Crystal record: Rb4SnP2 (R-3m)

This crystal was modelled from Rb4CdP2 (R-3m; itself a constructed crystal) by replacing Cd by Sn.

The geometry is from r2SCAN (our DFT code, 500 eV cutoff) under symmetry constraints. Values from the hybrid HSE06 (our DFT code) and PBEsol (our DFT code) follow a separate relaxation.

Computing times, on virtual CPUs of a shared AMD EPYC server
Method | k-points | One run
r2SCAN (our DFT code) | 7×7×7 | 48 s on 1 CPU
PBEsol (our DFT code) | 7×7×7 | 53 s on 1 CPU
r2SCAN-L (VASP) | 7×7×7 | not given
r2SCAN+SOC (our DFT code) | 7×7×7 | 55 s on 2 CPUs
HSEsol (our DFT code) | 7×7×7 | 34 s on 8 CPUs
HSE06 (our DFT code) | 7×7×7 | 31 s on 12 CPUs
One run is the wall time to compute the 7-atom cell from scratch, at fixed geometry with those k-points, plus any analysis of its bands, orbitals and charges, which differs between methods.

A machine-learned potential finds that this structure, once disturbed, distorts and gains at least 136 meV per atom. The formation energy's elemental references include orthorhombic P. HSE06 tends to make a metal's bands too wide and its moments too large, so a GGA is often nearer to measurement. The density of states is a broadened average over interpolated bands, and can be 20% or more from the value at the Fermi level itself.

data_Rb4SnP2
_symmetry_space_group_name_H-M 'R-3m'
_symmetry_Int_Tables_number 166
_cell_length_a 6.04
_cell_length_b 6.04
_cell_length_c 27.519
_cell_angle_alpha 90
_cell_angle_beta 90
_cell_angle_gamma 120
loop_
_atom_site_label
_atom_site_fract_x
_atom_site_fract_y
_atom_site_fract_z
P1 0 0 0.0904
Rb1 0 0 0.2152
Rb2 0 0 0.3956
Sn1 0 0 0

Property | r2SCAN | HSE06 | PBEsol
Formation energy (eV/atom) | −0.217 | −0.089 | −0.119
Volume per atom (Å³) | 41.40 | 41.88 | 40.44
Bulk modulus (GPa) | n/a | 10 | 12
Density of states at E_F (states/eV per atom) | 1.18 | 0.88 | 1.22
Shear modulus (GPa) | n/a | 6 | 6
Debye temperature from elasticity (K) | n/a | 137 | 134

It has no band gap in r2SCAN, and the states at the Fermi level are mainly P p and Sn p. It has none in HSEsol or HSE06 either. PBEsol+D3(BJ) in the program VASP has no result, as it relaxes the crystal to another structure.

At 0 K, r2SCAN finds it unstable, with imaginary vibration at the zone centre (down to 198i cm⁻¹).